Relaxed point defects in ThNa2Te3 (C2/c)

Each is one defect in a periodic cell, named by the atoms that it adds and removes. Nearby atoms may have rearranged, and its site needn't be the most stable one. Unless it was free, the lattice is the bulk crystal's, which may come from another functional.

One interstitial H atom (HNa16Te24Th8, charge +1), loosely relaxed in r2SCAN+rVV10:
49
Lattice="6.6309 6.7572 -7.3295 -6.6309 6.7572 7.3295 9.1427 6.7572 7.3291" pbc="T T T"
Th 5.855 7.826 -5.56
Te 3.308 3.395 -3.63
Te 3.428 7.836 -3.623
Th 4.611 5.572 -1.793
Na 8.653 7.814 -1.826
Na 4.509 10.23 -1.772
Te 5.796 7.871 -0.017
Te 1.931 10.131 0.037
Te 9.828 10.133 -0.014
Te 13.859 12.401 -0.04
Te 6.067 12.468 -0.014
Te 2.084 5.647 0.081
Na 3.461 3.269 1.791
Na -0.823 5.766 1.842
Th 3.288 7.974 1.85
Na 3.269 12.38 1.844
Na -0.686 10.11 1.877
Na 7.212 10.125 1.852
Na 11.133 12.386 1.889
Th 7.232 14.711 1.873
H 1.217 4.284 2.18
Te 0.67 3.426 3.581
Te 4.459 5.705 3.68
Te 0.758 7.808 3.673
Te 8.625 7.825 3.669
Te 4.583 10.147 3.686
Te 0.497 12.488 3.706
Te 8.409 12.46 3.708
Te 4.687 14.55 3.655
Te 8.521 16.902 3.678
Na -2.012 7.901 5.53
Na 5.902 7.906 5.486
Na 9.811 10.15 5.519
Na 1.955 10.182 5.494
Th 5.885 12.327 5.527
Na 5.842 16.913 5.46
Th 2.019 5.692 5.601
Na 9.784 14.627 5.552
Te -0.649 10.149 7.323
Te 3.367 12.451 7.35
Te 7.023 14.624 7.338
Te -4.814 7.802 7.386
Te 3.175 7.874 7.405
Te 7.192 10.152 7.378
Na 4.556 10.147 9.215
Na 0.604 12.429 9.153
Th 4.514 14.724 9.184
Te 5.712 12.491 11.043
Th 3.175 12.321 12.827

One interstitial H atom (HNa16Te24Th8, charge -1), loosely relaxed in r2SCAN+rVV10:
49
Lattice="6.6309 6.7572 -7.3295 -6.6309 6.7572 7.3295 9.1427 6.7572 7.3291" pbc="T T T"
Th 5.918 7.95 -5.528
Te 3.392 7.831 -3.706
Th 4.579 5.58 -1.864
Na 8.581 7.865 -1.923
Na 4.62 10.146 -1.822
Te 2.055 5.714 -0.02
Te 5.817 7.771 0.014
Te 9.814 10.073 -0.019
Te 2.009 10.154 0.023
Te 13.897 12.45 -0.01
Te 6.06 12.487 -0.049
Th 7.347 14.879 1.701
Na 3.216 3.332 1.82
Na -0.688 5.626 1.827
Th 3.286 7.934 1.827
Na -0.661 10.097 1.818
Na 7.193 10.143 1.821
Na 11.146 12.314 1.844
Na 3.305 12.424 1.825
Te 0.595 3.359 3.641
Te 4.457 5.658 3.618
Te 0.754 7.818 3.647
Te 8.603 7.769 3.595
Te 8.436 12.494 3.631
Te 4.745 14.605 3.586
Te 4.552 10.136 3.671
Te 0.483 12.451 3.652
Te 8.48 16.858 3.897
Na -2.06 7.797 5.422
Na 5.905 7.856 5.428
Na 9.777 10.159 5.449
Th 5.912 12.369 5.405
Th 1.928 5.538 5.473
Na 9.826 14.623 5.538
Na 5.808 16.908 5.528
Na 1.906 10.091 5.728
Te -0.955 10.084 7.21
Te 3.366 12.501 7.222
Te 3.284 7.63 7.257
Te -4.805 7.822 7.328
Te 7.131 10.148 7.299
Te 7.058 14.56 7.346
H 1.739 9.837 8.318
Na 0.694 12.147 9.038
Na 4.292 10.088 9.068
Th 4.515 14.678 9.137
Te 5.674 12.395 10.955
Te 5.806 16.864 10.954
Th 3.171 12.323 12.829

One interstitial H atom (HNa16Te24Th8, atomic moments summing to 0.6 μB), loosely relaxed in r2SCAN+rVV10:
49
Lattice="6.6309 6.7572 -7.3295 -6.6309 6.7572 7.3295 9.1427 6.7572 7.3291" pbc="T T T"
Th 5.944 7.939 -5.53
Te 3.416 7.809 -3.711
Th 4.599 5.572 -1.865
Na 8.556 7.87 -1.868
Na 4.615 10.144 -1.849
Te 2.087 5.679 -0.028
Te 5.796 7.791 -0.004
Te 1.966 10.121 -0.029
Te 9.835 10.127 -0.015
Te 6.018 12.441 -0.048
Te 13.912 12.445 -0.046
Na 3.251 3.336 1.832
Na -0.676 5.626 1.798
Th 3.268 7.931 1.804
Na -0.68 10.102 1.807
Na 7.2 10.104 1.81
Na 3.27 12.386 1.811
Na 11.151 12.364 1.826
Th 7.232 14.718 1.77
Te 0.611 3.361 3.638
Te 0.736 7.81 3.625
Te 8.617 7.786 3.614
Te 4.557 10.123 3.643
Te 8.396 12.447 3.65
Te 4.685 14.566 3.624
Te 4.445 5.687 3.65
Te 0.5 12.446 3.654
Te 8.498 16.868 3.704
Na -2.03 7.834 5.446
Na 5.886 7.868 5.45
Th 1.904 5.547 5.464
Na 1.918 10.142 5.506
Na 9.801 10.15 5.461
Th 5.87 12.322 5.46
Na 9.825 14.589 5.484
Na 5.815 16.915 5.486
Te -4.777 7.814 7.321
Te 3.154 7.764 7.291
Te -0.788 10.108 7.27
Te 7.158 10.13 7.296
Te 3.337 12.453 7.281
Te 7.047 14.572 7.311
H 1.725 9.765 8.565
Na 4.492 10.092 9.11
Na 0.594 12.334 9.104
Th 4.515 14.694 9.128
Te 5.694 12.43 10.961
Te 5.82 16.871 10.969
Th 3.194 12.34 12.823
